Relaxed surfaces of Hf2Al3C4 (P63/mmc)

Miller indices refer to the conventional cell with roughly a = 3.3 Å, c = 22.0 Å. A slab's termination, or an adsorbate's site, needn't be the most stable one. Unless it was free, the lattice is the bulk crystal's, which may come from another functional.

A (0001) slab with Cl added as an adsorbate (Al18C24ClHf12), relaxed in r2SCAN with the first 45 atoms held:
55
Lattice="0 5.7578 0 -4.9864 2.8789 0 0 0 35.0434" pbc="T T F"
Al -3.324 1.919 6.031
Al 0 1.919 6.031
Al -1.662 4.798 6.031
C 0 0 6.239
C -1.662 2.879 6.239
C -3.324 5.758 6.239
Al 0 0 8.199
Al -1.662 2.879 8.199
Al -3.324 5.758 8.199
C -3.324 1.919 9.101
C 0 1.919 9.101
C -1.662 4.798 9.101
Hf -1.662 0.96 10.489
Hf -3.324 3.839 10.489
Hf 0 3.839 10.489
C 0 0 11.764
C -1.662 2.879 11.764
C -3.324 5.758 11.764
Hf -3.324 1.919 13.039
Hf 0 1.919 13.039
Hf -1.662 4.798 13.039
C -1.662 0.96 14.571
C -3.324 3.839 14.571
C 0 3.839 14.571
Al 0 0 15.266
Al -1.662 2.879 15.266
Al -3.324 5.758 15.266
C 0 0 17.277
Al -1.662 0.96 17.277
C -1.662 2.879 17.277
Al -3.324 3.839 17.277
Al 0 3.839 17.277
C -3.324 5.758 17.277
Al 0 0 19.289
Al -1.662 2.879 19.289
Al -3.324 5.758 19.289
C -1.662 0.96 19.984
C -3.324 3.839 19.984
C 0 3.839 19.984
Hf -3.324 1.919 21.516
Hf 0 1.919 21.516
Hf -1.662 4.798 21.516
C 0 0 22.791
C -1.662 2.879 22.791
C -3.324 5.758 22.791
Hf -1.653 0.954 24.048
Hf -3.334 3.833 24.048
Hf 0 3.849 24.048
C -3.317 1.915 25.633
C 0 1.928 25.633
C -1.671 4.793 25.632
Al -1.662 2.879 26.212
Al -3.324 5.758 26.212
Al -0.002 5.757 26.387
Cl -0.003 5.756 28.537

A (0001) slab with Cl added as an adsorbate (Al18C24ClHf12), relaxed in r2SCAN with the first 45 atoms held:
55
Lattice="0 5.7578 0 -4.9864 2.8789 0 0 0 35.0434" pbc="T T F"
Al -3.324 1.919 6.031
Al 0 1.919 6.031
Al -1.662 4.798 6.031
C 0 0 6.239
C -1.662 2.879 6.239
C -3.324 5.758 6.239
Al 0 0 8.199
Al -1.662 2.879 8.199
Al -3.324 5.758 8.199
C -3.324 1.919 9.101
C 0 1.919 9.101
C -1.662 4.798 9.101
Hf -1.662 0.96 10.489
Hf -3.324 3.839 10.489
Hf 0 3.839 10.489
C 0 0 11.764
C -1.662 2.879 11.764
C -3.324 5.758 11.764
Hf -3.324 1.919 13.039
Hf 0 1.919 13.039
Hf -1.662 4.798 13.039
C -1.662 0.96 14.571
C -3.324 3.839 14.571
C 0 3.839 14.571
Al 0 0 15.266
Al -1.662 2.879 15.266
Al -3.324 5.758 15.266
C 0 0 17.277
Al -1.662 0.96 17.277
C -1.662 2.879 17.277
Al -3.324 3.839 17.277
Al 0 3.839 17.277
C -3.324 5.758 17.277
Al 0 0 19.289
Al -1.662 2.879 19.289
Al -3.324 5.758 19.289
C -1.662 0.96 19.984
C -3.324 3.839 19.984
C 0 3.839 19.984
Hf -3.324 1.919 21.516
Hf 0 1.919 21.516
Hf -1.662 4.798 21.516
C 0 0 22.791
C -1.662 2.879 22.791
C -3.324 5.758 22.791
Hf -0.024 3.852 24.031
Hf -3.311 3.837 24.05
Hf -1.654 6.707 24.05
C -1.687 4.812 25.493
C -3.286 1.939 25.729
C -4.984 4.755 25.729
Al -3.317 5.754 26.2
Al -1.6 2.958 26.323
Al -0.037 5.664 26.323
Cl -0.649 4.213 28.29

A (0001) slab with NH3 added as an adsorbate (Al18C24H3Hf12N), relaxed in r2SCAN with the first 45 atoms held:
58
Lattice="0 5.7578 0 -4.9864 2.8789 0 0 0 35.0434" pbc="T T F"
Al -3.324 1.919 6.031
Al 0 1.919 6.031
Al -1.662 4.798 6.031
C 0 0 6.239
C -1.662 2.879 6.239
C -3.324 5.758 6.239
Al 0 0 8.199
Al -1.662 2.879 8.199
Al -3.324 5.758 8.199
C -3.324 1.919 9.101
C 0 1.919 9.101
C -1.662 4.798 9.101
Hf -1.662 0.96 10.489
Hf -3.324 3.839 10.489
Hf 0 3.839 10.489
C 0 0 11.764
C -1.662 2.879 11.764
C -3.324 5.758 11.764
Hf -3.324 1.919 13.039
Hf 0 1.919 13.039
Hf -1.662 4.798 13.039
C -1.662 0.96 14.571
C -3.324 3.839 14.571
C 0 3.839 14.571
Al 0 0 15.266
Al -1.662 2.879 15.266
Al -3.324 5.758 15.266
C 0 0 17.277
Al -1.662 0.96 17.277
C -1.662 2.879 17.277
Al -3.324 3.839 17.277
Al 0 3.839 17.277
C -3.324 5.758 17.277
Al 0 0 19.289
Al -1.662 2.879 19.289
Al -3.324 5.758 19.289
C -1.662 0.96 19.984
C -3.324 3.839 19.984
C 0 3.839 19.984
Hf -3.324 1.919 21.516
Hf 0 1.919 21.516
Hf -1.662 4.798 21.516
C 0 0 22.791
C -1.662 2.879 22.791
C -3.324 5.758 22.791
Hf -3.325 3.841 24.079
Hf -4.984 6.716 24.079
Hf -1.665 6.716 24.079
C -3.325 1.923 25.598
C -0.003 1.917 25.598
C -1.659 4.797 25.598
Al 0 0 26.285
Al -1.662 2.879 26.301
Al -3.325 5.758 26.358
N -0.002 5.758 28.263
H -4.397 3.633 28.618
H -0.951 5.894 28.616
H -4.632 7.747 28.618
